Relaxed point defects in CsCuHfS3 (P21/m)

Each is one defect in a periodic cell, named by the atoms that it adds and removes. Nearby atoms may have rearranged, and its site needn't be the most stable one. Unless it was free, the lattice is the bulk crystal's, which may come from another functional.

Hf in place of one S atom (Cs8Cu8Hf9S23, charge +2), loosely relaxed in r2SCAN:
48
Lattice="-4.9736 0 -8.6526 9.0362 -7.5576 -0.0812 -9.0362 -7.5576 0.0812" pbc="T T T"
Hf -7.907 -6.602 -7.803
S -6.537 -8.612 -7.483
S -6.538 -4.596 -7.47
S -1.173 -8.547 -7.394
S 2.27 -8.507 -7.398
S -1.171 -4.672 -7.398
S -6.767 -12.276 -7.322
Hf 0.621 -10.377 -7.29
S -10.088 -8.314 -7.32
Hf 0.531 -6.613 -7.256
S -10.081 -4.935 -7.289
Hf -8.413 -10.405 -7.223
Cs -4.158 -14.166 -6.414
Cs -3.82 -10.432 -6.26
Cs -3.812 -6.601 -6.267
Cs -3.828 -2.778 -6.268
Hf -9.462 -6.648 -5.548
Cu -7.297 -8.247 -5.288
Cu -7.324 -4.969 -5.27
Cu 1.672 -8.568 -5.17
Cu 1.68 -4.675 -5.175
S 0.397 -10.63 -4.836
S -8.631 -10.132 -4.77
S 0.384 -6.616 -4.795
S -5.391 -12.273 -3.751
S -5.42 -8.488 -3.842
S 3.638 -8.518 -3.824
S -5.435 -4.728 -3.826
Cu -6.908 -6.613 -3.539
Cu -6.708 -10.383 -3.382
Cu 2.313 -10.402 -3.424
Cu 2.341 -6.617 -3.393
Cs -0.967 -8.572 -2.367
Cs -0.972 -4.677 -2.376
Cs -1.035 -12.285 -2.067
Cs -1.051 -0.971 -2.057
S -3.727 -6.613 -1.491
Hf -5.539 -8.504 -1.434
Hf 3.477 -8.509 -1.361
Hf -5.547 -4.735 -1.421
Hf 3.481 -4.725 -1.369
S 1.799 -10.438 -1.167
S -7.242 -6.625 -1.215
S 1.781 -6.614 -1.158
S 5.251 -6.618 -1.207
S 1.804 -2.797 -1.2
S -3.781 -10.355 -1.138
S -3.791 -2.885 -1.125

Hf in place of one S atom (Cs8Cu8Hf9S23, charge +4), loosely relaxed in r2SCAN:
48
Lattice="-4.9736 0 -8.6526 9.0362 -7.5576 -0.0812 -9.0362 -7.5576 0.0812" pbc="T T T"
Hf -2.201 -6.609 -8.673
S -1.243 -12.292 -7.567
S -1.399 -8.573 -7.604
S 2.161 -8.549 -7.582
S -1.404 -4.657 -7.593
S -6.872 -12.232 -7.499
S -10.275 -8.487 -7.487
Hf 0.588 -10.571 -7.359
S -6.754 -8.446 -7.418
S -6.756 -4.774 -7.426
Hf -8.443 -10.209 -7.273
Hf -8.535 -6.608 -7.263
Hf 0.711 -6.609 -7.272
Cs -3.961 -14.166 -6.445
Cs -4.053 -2.803 -6.368
Cs -4.037 -10.422 -6.343
Cu 1.524 -8.543 -5.35
Cu 1.529 -4.68 -5.351
Cu -7.443 -8.474 -5.229
Cu -7.431 -4.744 -5.236
S 0.244 -10.41 -4.939
Cs -3.096 -6.614 -4.881
S 0.342 -6.613 -4.917
S 0.244 -2.817 -4.936
S -8.76 -6.607 -4.825
S 3.415 -8.388 -3.98
S 3.425 -4.839 -3.987
S -5.514 -8.53 -3.893
S -5.507 -4.69 -3.891
Cu 2.179 -10.409 -3.59
Cu -6.858 -10.377 -3.509
Cu -6.796 -6.61 -3.475
Cu 2.537 -6.613 -2.652
Cs -1.101 -12.309 -2.367
Cs -1.092 -0.928 -2.362
Cs -0.777 -8.487 -2.133
Cs -0.781 -4.747 -2.139
Hf 3.644 -9.004 -1.696
Hf 3.646 -4.222 -1.705
Hf -5.57 -8.355 -1.444
Hf -5.574 -4.875 -1.442
S 1.782 -10.498 -1.29
S -3.632 -10.199 -1.305
S -3.735 -6.613 -1.306
S -3.634 -3.029 -1.312
S 1.787 -2.728 -1.294
S -7.327 -6.614 -1.218
S 4.933 -6.614 -1.188

Hf in place of one S atom (Cs8Cu8Hf9S23, charge +6), relaxed in r2SCAN:
48
Lattice="-4.9736 0 -8.6526 9.0362 -7.5576 -0.0812 -9.0362 -7.5576 0.0812" pbc="T T T"
S -1.169 -12.291 -7.51
S -1.197 -8.488 -7.453
S 2.205 -8.462 -7.471
S -1.194 -4.733 -7.454
S -6.827 -12.318 -7.391
S -10.205 -8.489 -7.425
S -6.717 -8.492 -7.412
S -6.718 -4.729 -7.41
Hf 0.623 -10.5 -7.303
Hf -8.41 -10.279 -7.221
Hf -8.442 -6.612 -7.229
Hf 0.583 -6.608 -7.14
Cs -3.945 -14.162 -6.733
Cs -3.871 -10.395 -6.317
Cs -3.929 -6.607 -6.303
Cs -3.884 -2.823 -6.33
Cu 1.631 -8.584 -5.239
Cu -7.31 -8.457 -5.184
Cu -7.312 -4.766 -5.183
Cu 1.636 -4.633 -5.248
S 0.383 -10.437 -4.839
S -8.651 -6.614 -4.774
S 0.228 -6.618 -4.797
S 0.384 -2.79 -4.84
S 3.659 -8.583 -3.855
S -5.383 -12.208 -3.768
S -5.349 -8.519 -3.827
S -5.351 -4.707 -3.828
Cu 2.087 -6.6 -3.731
Cu 2.276 -10.492 -3.494
Cu -6.657 -6.615 -3.475
Cu -6.766 -10.286 -3.408
Hf 4.506 -6.619 -2.893
Cs -0.99 -12.293 -2.303
Cs -0.978 -0.948 -2.282
Cs -1.019 -8.521 -2.221
Cs -1.013 -4.719 -2.215
Hf -5.462 -8.336 -1.361
S 2.58 -6.617 -1.42
Hf -5.468 -4.893 -1.365
S 1.677 -10.606 -1.235
S -3.706 -10.354 -1.23
S -7.247 -6.616 -1.243
S -3.675 -6.613 -1.239
S -3.708 -2.87 -1.23
S 1.686 -2.628 -1.231
Hf 3.414 -9.033 -1.118
Hf 3.423 -4.199 -1.125

Hf in place of one S atom (Cs8Cu8Hf9S23, charge -2), loosely relaxed in r2SCAN:
48
Lattice="-4.9736 0 -8.6526 9.0362 -7.5576 -0.0812 -9.0362 -7.5576 0.0812" pbc="T T T"
Hf -8.078 -6.61 -7.558
S -6.488 -8.665 -7.503
S -6.493 -4.561 -7.542
S -1.174 -12.452 -7.416
S -1.211 -8.558 -7.417
S 2.212 -8.508 -7.403
S -1.213 -4.673 -7.411
S -6.825 -12.285 -7.323
Hf 0.585 -10.591 -7.319
S -10.2 -8.354 -7.345
Hf 0.505 -6.618 -7.263
Hf -8.437 -10.212 -7.237
Cs -4.205 -14.165 -6.411
Cs -3.95 -6.609 -6.323
Cs -3.858 -2.768 -6.27
Cs -3.829 -10.456 -6.246
Hf -9.513 -6.636 -5.479
Cu -7.379 -8.296 -5.309
Cu -7.42 -4.94 -5.332
Cu 1.615 -8.548 -5.18
Cu 1.632 -4.685 -5.175
S 0.353 -10.543 -4.824
S 0.319 -6.617 -4.779
S 0.365 -2.671 -4.828
S -5.407 -8.486 -3.8
S 3.609 -8.505 -3.823
S -5.432 -4.724 -3.803
S -5.413 -12.275 -3.739
Cu -6.96 -6.606 -3.591
Cu -6.708 -10.362 -3.37
Cu 2.301 -10.415 -3.431
Cu 2.315 -6.611 -3.395
Cs -0.963 -8.554 -2.257
Cs -0.977 -4.671 -2.3
Cs -1.013 -12.298 -2.096
Cs -1.025 -0.934 -2.071
S -3.689 -6.608 -1.403
Hf -5.489 -4.793 -1.351
Hf 3.462 -8.539 -1.337
Hf -5.476 -8.438 -1.347
Hf 3.464 -4.676 -1.333
S -3.756 -10.386 -1.172
S 1.784 -10.432 -1.171
S -7.264 -6.616 -1.241
S 1.762 -6.606 -1.161
S 5.227 -6.616 -1.204
S -3.773 -2.846 -1.17
S 1.787 -2.791 -1.193

Hf in place of one S atom (Cs8Cu8Hf9S23, charge +3, atomic moments summing to 0.8 μB), relaxed in r2SCAN:
48
Lattice="-4.9736 0 -8.6526 9.0362 -7.5576 -0.0812 -9.0362 -7.5576 0.0812" pbc="T T T"
S -1.243 -12.293 -7.564
S -1.386 -8.529 -7.562
S 2.166 -8.534 -7.573
S -1.38 -4.696 -7.55
S -6.862 -12.244 -7.489
S -10.278 -8.487 -7.484
Hf 0.574 -10.54 -7.37
S -6.758 -8.457 -7.421
S -6.763 -4.764 -7.428
Hf -8.458 -10.238 -7.285
Hf -8.531 -6.61 -7.27
Hf 0.676 -6.605 -7.269
Cs -3.967 -14.167 -6.445
Cs -4.029 -10.408 -6.355
Cs -4.047 -2.819 -6.386
Cu 1.547 -8.542 -5.342
Cu 1.554 -4.683 -5.34
Cu -7.45 -8.482 -5.237
Cu -7.441 -4.739 -5.241
S 0.242 -10.403 -4.936
Cs -3.078 -6.618 -4.877
S 0.36 -6.612 -4.887
S 0.242 -2.824 -4.934
S -8.769 -6.609 -4.829
S 3.465 -8.425 -3.998
S 3.472 -4.804 -4.002
S -5.513 -8.522 -3.899
S -5.503 -4.7 -3.9
Cu 2.19 -10.408 -3.579
Cu -6.85 -10.379 -3.496
Cu -6.8 -6.609 -3.473
Cu 2.471 -6.615 -2.766
Cs -1.097 -12.306 -2.351
Cs -1.093 -0.93 -2.351
Cs -0.807 -8.496 -2.144
Cs -0.81 -4.737 -2.147
Hf 3.643 -8.924 -1.678
Hf 3.651 -4.302 -1.685
Hf -5.564 -8.382 -1.451
Hf -5.564 -4.848 -1.45
S 1.79 -10.478 -1.29
S -3.64 -10.212 -1.282
S -3.736 -6.613 -1.3
S -3.643 -3.011 -1.287
S 1.795 -2.752 -1.291
S -7.314 -6.613 -1.218
S 4.946 -6.612 -1.19
Hf 2.695 -6.606 -0.061

Hf in place of one S atom (Cs8Cu8Hf9S23, charge +1, atomic moments summing to 0.7 μB), loosely relaxed in r2SCAN:
48
Lattice="-4.9736 0 -8.6526 9.0362 -7.5576 -0.0812 -9.0362 -7.5576 0.0812" pbc="T T T"
Hf -7.946 -6.596 -7.684
S -6.526 -8.65 -7.51
S -6.528 -4.558 -7.494
S -1.179 -8.543 -7.404
S 2.268 -8.5 -7.396
S -1.174 -4.675 -7.408
S -6.768 -12.286 -7.322
Hf 0.621 -10.407 -7.296
S -10.108 -8.332 -7.34
Hf 0.531 -6.615 -7.259
S -10.093 -4.924 -7.32
Hf -8.405 -10.379 -7.229
Cs -4.127 -14.168 -6.411
Cs -3.815 -10.437 -6.264
Cs -3.842 -6.602 -6.277
Cs -3.833 -2.776 -6.267
Hf -9.455 -6.672 -5.475
Cu -7.291 -8.278 -5.324
Cu -7.339 -4.953 -5.3
Cu 1.663 -8.559 -5.17
Cu 1.673 -4.678 -5.176
S 0.388 -10.588 -4.839
S -8.637 -10.167 -4.772
S 0.368 -6.615 -4.793
S -5.39 -12.278 -3.755
S -5.408 -8.488 -3.838
S 3.636 -8.508 -3.828
S -5.431 -4.725 -3.822
Cu -6.895 -6.615 -3.568
Cu -6.696 -10.377 -3.384
Cu 2.319 -10.402 -3.426
Cu 2.333 -6.612 -3.395
Cs -0.982 -4.68 -2.352
Cs -0.975 -8.559 -2.338
Cs -1.025 -12.28 -2.08
Cs -1.034 -0.974 -2.042
Hf -5.514 -8.486 -1.416
Hf 3.471 -8.514 -1.363
S -3.717 -6.613 -1.447
Hf -5.52 -4.751 -1.399
Hf 3.477 -4.72 -1.37
S -3.776 -10.372 -1.153
S 1.8 -10.435 -1.172
S -7.243 -6.624 -1.234
S 1.774 -6.612 -1.163
S 5.249 -6.617 -1.212
S 1.807 -2.798 -1.207
S -3.786 -2.865 -1.144

Hf in place of one S atom (Cs8Cu8Hf9S23, charge +5, atomic moments summing to 0.5 μB), relaxed in r2SCAN:
48
Lattice="-4.9736 0 -8.6526 9.0362 -7.5576 -0.0812 -9.0362 -7.5576 0.0812" pbc="T T T"
S -1.175 -12.292 -7.504
S -1.194 -8.466 -7.492
S 2.212 -8.465 -7.498
S -6.797 -12.292 -7.403
S -10.208 -8.487 -7.404
S -6.706 -8.476 -7.406
S -6.729 -4.721 -7.411
S -1.183 -4.709 -7.414
Hf 0.605 -10.485 -7.305
Hf -8.399 -10.268 -7.212
Hf -8.452 -6.605 -7.217
Hf 0.603 -6.586 -7.207
Cs -3.949 -14.161 -6.7
Cs -3.862 -10.385 -6.323
Cs -3.926 -6.601 -6.321
Cs -3.908 -2.813 -6.336
Cu 1.606 -8.569 -5.277
Cu 1.672 -4.647 -5.256
Cu -7.302 -8.459 -5.178
Cu -7.319 -4.759 -5.19
S 0.242 -6.599 -4.852
S 0.369 -10.422 -4.845
S -8.654 -6.621 -4.762
S 0.405 -2.803 -4.833
S -5.351 -12.218 -3.797
S 3.649 -8.583 -3.823
S -5.336 -8.528 -3.821
S -5.349 -4.731 -3.83
Cu 2.08 -6.635 -3.736
Cu 2.262 -10.506 -3.48
Cu -6.663 -6.623 -3.457
Cu -6.742 -10.296 -3.398
Hf 4.492 -6.584 -2.812
Cs -1.008 -12.294 -2.293
Cs -0.972 -0.962 -2.266
Cs -0.998 -8.505 -2.239
Cs -0.993 -4.727 -2.213
Hf -5.474 -8.37 -1.355
S 2.456 -6.608 -1.431
Hf -5.474 -4.897 -1.381
S 1.668 -10.626 -1.231
S -3.682 -10.314 -1.207
Hf 3.381 -9.016 -1.164
S -7.25 -6.63 -1.228
S -3.683 -6.625 -1.223
S -3.731 -2.874 -1.231
S 1.707 -2.679 -1.237
Hf 3.487 -4.244 -1.103

Hf in place of one S atom (Cs8Cu8Hf9S23, charge -1, atomic moments summing to 0.4 μB), loosely relaxed in r2SCAN:
48
Lattice="-4.9736 0 -8.6526 9.0362 -7.5576 -0.0812 -9.0362 -7.5576 0.0812" pbc="T T T"
Hf -8.041 -6.602 -7.572
S -6.523 -8.684 -7.504
S -6.52 -4.538 -7.538
S -1.128 -12.463 -7.414
S -1.214 -8.547 -7.415
S 2.221 -8.501 -7.401
S -1.213 -4.68 -7.411
S -6.812 -12.29 -7.324
Hf 0.589 -10.516 -7.304
S -10.158 -8.345 -7.345
Hf 0.505 -6.618 -7.261
Hf -8.437 -10.29 -7.22
Cs -4.174 -14.168 -6.405
Cs -3.923 -6.605 -6.302
Cs -3.853 -2.759 -6.26
Cs -3.827 -10.461 -6.246
Hf -9.493 -6.64 -5.445
Cu -7.372 -8.303 -5.316
Cu -7.4 -4.933 -5.334
Cu 1.621 -8.547 -5.177
Cu 1.641 -4.685 -5.176
S 0.356 -10.541 -4.829
S 0.328 -6.615 -4.786
S 0.364 -2.674 -4.831
S -5.427 -8.487 -3.808
S 3.609 -8.503 -3.822
S -5.445 -4.722 -3.804
S -5.411 -12.276 -3.739
Cu -6.943 -6.607 -3.588
Cu -6.711 -10.372 -3.365
Cu 2.301 -10.405 -3.426
Cu 2.313 -6.609 -3.395
Cs -0.979 -8.544 -2.285
Cs -0.992 -4.677 -2.324
Cs -1.035 -12.292 -2.103
Cs -1.04 -0.943 -2.067
Hf -5.495 -8.453 -1.361
S -3.716 -6.61 -1.409
Hf -5.504 -4.775 -1.355
Hf 3.453 -8.521 -1.346
Hf 3.457 -4.703 -1.345
S -3.782 -10.384 -1.16
S 1.784 -10.43 -1.169
S -7.265 -6.618 -1.238
S 1.748 -6.608 -1.161
S 5.228 -6.615 -1.207
S -3.794 -2.848 -1.164
S 1.79 -2.797 -1.19

Hf in place of one Cs atom (Cs7Cu8Hf9S24, charge +3), relaxed in r2SCAN:
48
Lattice="-4.9736 0 -8.6526 9.0362 -7.5576 -0.0812 -9.0362 -7.5576 0.0812" pbc="T T T"
Hf 0.402 -6.618 -7.626
S -1.147 -12.341 -7.52
S -6.662 -8.526 -7.476
S -1.155 -8.528 -7.454
S -6.661 -4.694 -7.471
S -1.148 -4.699 -7.455
Hf 0.558 -10.577 -7.387
S -10.174 -8.44 -7.439
S 2.386 -8.372 -7.414
S -6.646 -12.424 -7.331
Hf -8.476 -10.204 -7.308
Hf -8.362 -6.607 -7.266
Cs -3.805 -10.541 -6.369
Cs -3.804 -2.673 -6.357
Cs -3.905 -6.605 -6.309
Hf 3.021 -6.612 -5.697
Cu 1.608 -8.834 -5.27
Cu 1.613 -4.393 -5.269
Cu -7.23 -8.479 -5.246
Cu -7.233 -4.739 -5.242
S 0.675 -6.616 -4.951
S 0.315 -10.536 -4.897
S 0.324 -2.69 -4.898
S -8.54 -6.615 -4.822
S -5.43 -12.392 -3.87
S -5.282 -8.552 -3.864
S 3.595 -8.399 -3.949
S -5.279 -4.671 -3.864
Cu 2.35 -10.461 -3.485
Cu -6.576 -6.605 -3.458
Cu -6.692 -10.316 -3.405
Cu 2.297 -6.604 -3.147
Cs -0.94 -12.331 -2.292
Cs -1.003 -8.53 -2.312
Cs -1.004 -4.712 -2.312
Cs -0.932 -0.915 -2.274
Hf -5.452 -8.45 -1.409
S 5.29 -6.617 -1.401
Hf -5.45 -4.782 -1.408
S 1.839 -10.412 -1.263
Hf 3.5 -8.585 -1.341
S -3.67 -6.617 -1.26
Hf 3.503 -4.648 -1.342
S 1.843 -2.821 -1.261
S -3.709 -10.445 -1.228
S -7.151 -6.615 -1.22
S -3.712 -2.786 -1.227
S 1.823 -6.615 -1.039

Hf in place of one Cs atom (Cs7Cu8Hf9S24, charge +2, atomic moments summing to 0.7 μB), relaxed in r2SCAN:
48
Lattice="-4.9736 0 -8.6526 9.0362 -7.5576 -0.0812 -9.0362 -7.5576 0.0812" pbc="T T T"
S -1.139 -12.334 -7.536
S -6.668 -8.522 -7.47
S -1.171 -8.542 -7.463
S -10.172 -8.448 -7.455
Hf 0.49 -6.616 -7.492
S -6.67 -4.702 -7.469
S -1.168 -4.683 -7.463
S -6.663 -12.342 -7.351
Hf 0.564 -10.533 -7.388
S 2.372 -8.443 -7.433
Hf -8.47 -10.249 -7.308
Hf -8.369 -6.612 -7.275
Cs -3.805 -10.55 -6.378
Cs -3.802 -2.662 -6.368
Cs -3.898 -6.606 -6.327
Hf 2.97 -6.611 -5.747
Cu 1.594 -8.833 -5.266
Cu 1.594 -4.394 -5.265
Cu -7.241 -8.489 -5.243
Cu -7.241 -4.735 -5.241
S 0.3 -10.54 -4.899
S 0.62 -6.615 -4.904
S 0.303 -2.685 -4.898
S -8.547 -6.615 -4.824
S 3.581 -8.394 -3.964
S -5.448 -12.39 -3.882
S -5.275 -8.552 -3.873
S -5.275 -4.673 -3.874
Cu 2.371 -10.449 -3.492
Cu -6.568 -6.611 -3.472
Cu -6.669 -10.331 -3.411
Cu 2.301 -6.608 -3.153
Cs -0.937 -12.329 -2.272
Cs -0.991 -8.538 -2.293
Cs -0.99 -4.702 -2.295
Cs -0.933 -0.916 -2.258
Hf -5.456 -8.469 -1.413
S 5.304 -6.616 -1.366
Hf -5.454 -4.764 -1.412
S 1.851 -10.405 -1.275
Hf 3.533 -8.547 -1.323
S -3.673 -6.615 -1.268
Hf 3.535 -4.687 -1.322
S 1.853 -2.825 -1.272
S -3.703 -10.443 -1.24
S -7.148 -6.615 -1.235
S -3.703 -2.788 -1.24
S 1.823 -6.615 -1.04

Hf in place of one Cu atom (Cs8Cu7Hf9S24, charge +3), loosely relaxed in r2SCAN:
48
Lattice="-4.9736 0 -8.6526 9.0362 -7.5576 -0.0812 -9.0362 -7.5576 0.0812" pbc="T T T"
S -1.202 -12.279 -7.481
S 2.278 -8.517 -7.531
Hf 0.65 -6.61 -7.503
S -6.758 -12.261 -7.444
S -10.239 -8.5 -7.4
S -6.749 -8.492 -7.408
S -1.201 -8.474 -7.396
S -6.75 -4.731 -7.411
S -1.2 -4.748 -7.397
Hf 0.585 -10.478 -7.311
Hf -8.454 -10.3 -7.228
Hf -8.482 -6.61 -7.223
Cs -3.871 -14.16 -6.491
Cs -3.916 -10.369 -6.369
Cs -3.921 -2.835 -6.379
Cs -3.979 -6.604 -6.306
Cu 1.67 -8.621 -5.33
Cu 1.655 -4.605 -5.325
Cu -7.343 -8.486 -5.18
Cu -7.343 -4.737 -5.181
S 0.342 -10.41 -4.861
S 0.42 -6.614 -4.897
S 0.339 -2.812 -4.857
S -8.666 -6.613 -4.77
S 3.662 -8.569 -3.882
S -5.382 -12.212 -3.797
S -5.38 -8.516 -3.807
S -5.382 -4.702 -3.808
Cu 2.28 -10.438 -3.464
Hf 2.387 -6.614 -3.536
Cu -6.756 -10.333 -3.38
Cu -6.694 -6.61 -3.411
Cs -1.031 -12.299 -2.316
Cs -1.108 -4.705 -2.261
Cs -1.033 -0.941 -2.313
Cs -1.102 -8.536 -2.246
Hf -5.567 -8.437 -1.356
Hf -5.566 -4.792 -1.356
S 5.227 -6.614 -1.32
S -3.741 -10.354 -1.214
S 1.779 -10.402 -1.215
Hf 3.595 -8.717 -1.174
S -7.289 -6.614 -1.182
S -3.781 -6.615 -1.203
S 1.824 -6.618 -1.234
Hf 3.599 -4.511 -1.176
S -3.743 -2.872 -1.213
S 1.781 -2.829 -1.215

Hf in place of one Cu atom (Cs8Cu7Hf9S24, charge +2, atomic moments summing to 0.7 μB), relaxed in r2SCAN:
48
Lattice="-4.9736 0 -8.6526 9.0362 -7.5576 -0.0812 -9.0362 -7.5576 0.0812" pbc="T T T"
S -6.756 -12.27 -7.457
S -1.21 -12.279 -7.469
S 2.276 -8.51 -7.542
Hf 0.61 -6.609 -7.494
S -10.246 -8.5 -7.387
S -6.757 -8.491 -7.404
S -1.194 -8.481 -7.395
S -6.758 -4.732 -7.405
S -1.192 -4.741 -7.392
Hf 0.567 -10.448 -7.325
Hf -8.469 -10.332 -7.242
Hf -8.48 -6.61 -7.217
Cs -3.895 -14.159 -6.506
Cs -3.923 -10.361 -6.388
Cs -3.939 -2.846 -6.412
Cs -3.966 -6.603 -6.326
Cu 1.71 -8.611 -5.329
Cu 1.709 -4.615 -5.325
Cu -7.345 -8.487 -5.177
Cu -7.345 -4.735 -5.177
S 0.359 -10.396 -4.857
S 0.464 -6.615 -4.865
S 0.36 -2.829 -4.855
S -8.667 -6.613 -4.761
S 3.721 -8.59 -3.884
S -5.325 -12.194 -3.797
S -5.364 -8.504 -3.808
S -5.368 -4.71 -3.808
Cu 2.298 -10.439 -3.475
Hf 2.444 -6.617 -3.488
Cu -6.737 -10.331 -3.395
Cu -6.684 -6.609 -3.408
Cs -1.057 -12.295 -2.32
Cs -1.06 -0.945 -2.323
Cs -1.099 -8.537 -2.236
Cs -1.104 -4.704 -2.248
Hf -5.554 -8.455 -1.349
S 5.218 -6.613 -1.32
Hf -5.554 -4.773 -1.349
S -3.768 -10.36 -1.192
S 1.75 -10.425 -1.235
Hf 3.514 -8.67 -1.233
S -7.282 -6.614 -1.183
S -3.781 -6.614 -1.192
Hf 3.51 -4.557 -1.232
S -3.767 -2.87 -1.194
S 1.75 -2.801 -1.238
S 1.831 -6.614 -1.145

One interstitial Cu atom (Cs18Cu19Hf18S54, charge +1), relaxed in r2SCAN:
109
Lattice="9.0362 -11.3363 -0.0812 -4.0626 -11.3363 8.7338 -4.9736 -11.3363 -8.6526" pbc="T T T"
S 2.28 -19.839 -7.489
S -1.205 -16.061 -7.46
Hf 0.566 -17.948 -7.301
Cs -3.932 -14.17 -6.391
Cs -3.934 -10.385 -6.391
Cu 1.666 -23.607 -5.252
Cu 1.707 -19.834 -5.267
Cu 1.696 -16.061 -5.247
S 0.363 -21.715 -4.838
S 0.379 -17.953 -4.839
S 0.382 -14.167 -4.835
S 0.398 -10.385 -4.836
S 3.677 -23.611 -3.928
S 3.692 -19.843 -3.9
S 3.688 -16.061 -3.892
S -5.348 -19.849 -3.815
S -5.342 -16.056 -3.821
Cu 2.355 -25.506 -3.499
Cu 2.338 -21.718 -3.49
Cu 2.37 -17.954 -3.487
Cu 2.354 -14.179 -3.465
Cu 2.38 -10.399 -3.478
Cu -6.661 -17.939 -3.399
Cs -1.028 -27.395 -2.26
Cs -1.039 -23.616 -2.271
Cs -1.029 -19.831 -2.264
Cs -1.019 -16.065 -2.283
Cs -1.006 -12.275 -2.286
Cs -1.016 -8.505 -2.282
Cs -1.037 -4.735 -2.237
Hf 3.493 -23.614 -1.504
Hf 3.494 -19.827 -1.446
Hf -5.538 -16.067 -1.366
Hf 3.502 -16.059 -1.434
Hf 3.502 -12.28 -1.43
Hf 3.504 -8.502 -1.43
S 1.801 -25.502 -1.265
Hf -5.51 -23.622 -1.304
S 1.796 -21.732 -1.259
Hf -5.521 -19.835 -1.341
S 1.79 -17.955 -1.25
S 5.27 -17.958 -1.262
S 5.269 -14.174 -1.262
S 1.791 -10.389 -1.251
S 5.272 -10.39 -1.266
S 1.794 -6.607 -1.251
S 1.797 -29.283 -1.249
S -3.754 -25.511 -1.174
S -7.226 -21.728 -1.16
S -3.758 -21.721 -1.173
S -3.762 -17.945 -1.186
S -3.759 -14.164 -1.206
S 1.79 -14.174 -1.241
S -3.759 -10.396 -1.203
S 3.706 -23.617 1.15
S -1.785 -23.616 1.248
S -1.781 -19.827 1.242
S 3.764 -19.844 1.191
S -1.778 -16.061 1.234
S 3.763 -16.063 1.191
S -1.791 -12.281 1.207
S 3.771 -12.282 1.189
S 7.248 -12.281 1.196
S -1.782 -8.5 1.243
S 3.768 -8.496 1.186
S -1.784 -27.4 1.254
S -5.261 -23.612 1.288
S -5.271 -19.834 1.274
Hf 5.526 -17.919 1.346
S -5.271 -16.052 1.266
Hf 5.531 -10.379 1.348
S -1.786 -4.726 1.257
Hf -3.493 -25.515 1.44
Hf -3.488 -21.731 1.441
Hf -3.511 -17.978 1.427
Hf -3.495 -14.227 1.366
Hf 5.532 -14.166 1.352
Hf -3.497 -10.337 1.369
Cs 1.058 -10.385 2.25
Cs 1.027 -29.284 2.271
Cs 0.979 -25.521 2.258
Cs 0.979 -21.722 2.263
Cs 1.043 -17.949 2.278
Cs 1.056 -14.172 2.252
Cs 1.045 -6.61 2.269
Cu -4.507 -12.293 3.26
Cu 6.665 -16.062 3.405
Cu -2.337 -23.622 3.484
Cu -2.341 -19.826 3.472
Cu -2.297 -16.126 3.456
Cu -2.057 -12.275 3.453
Cu -2.313 -8.44 3.467
S 5.347 -17.954 3.814
S 5.338 -14.173 3.818
S -3.68 -17.944 3.89
S -3.666 -14.224 3.937
S -3.666 -10.353 3.941
S -0.365 -23.629 4.842
S -0.366 -19.837 4.84
S -0.369 -16.044 4.838
S -0.28 -12.281 4.867
Cu -1.684 -17.949 5.255
Cu -1.678 -14.151 5.253
Cu -1.669 -10.415 5.266
Cs 3.936 -19.827 6.412
Cs 3.974 -23.62 6.608
Hf -0.549 -16.065 7.316
S 1.212 -17.946 7.466
S -2.257 -14.166 7.487
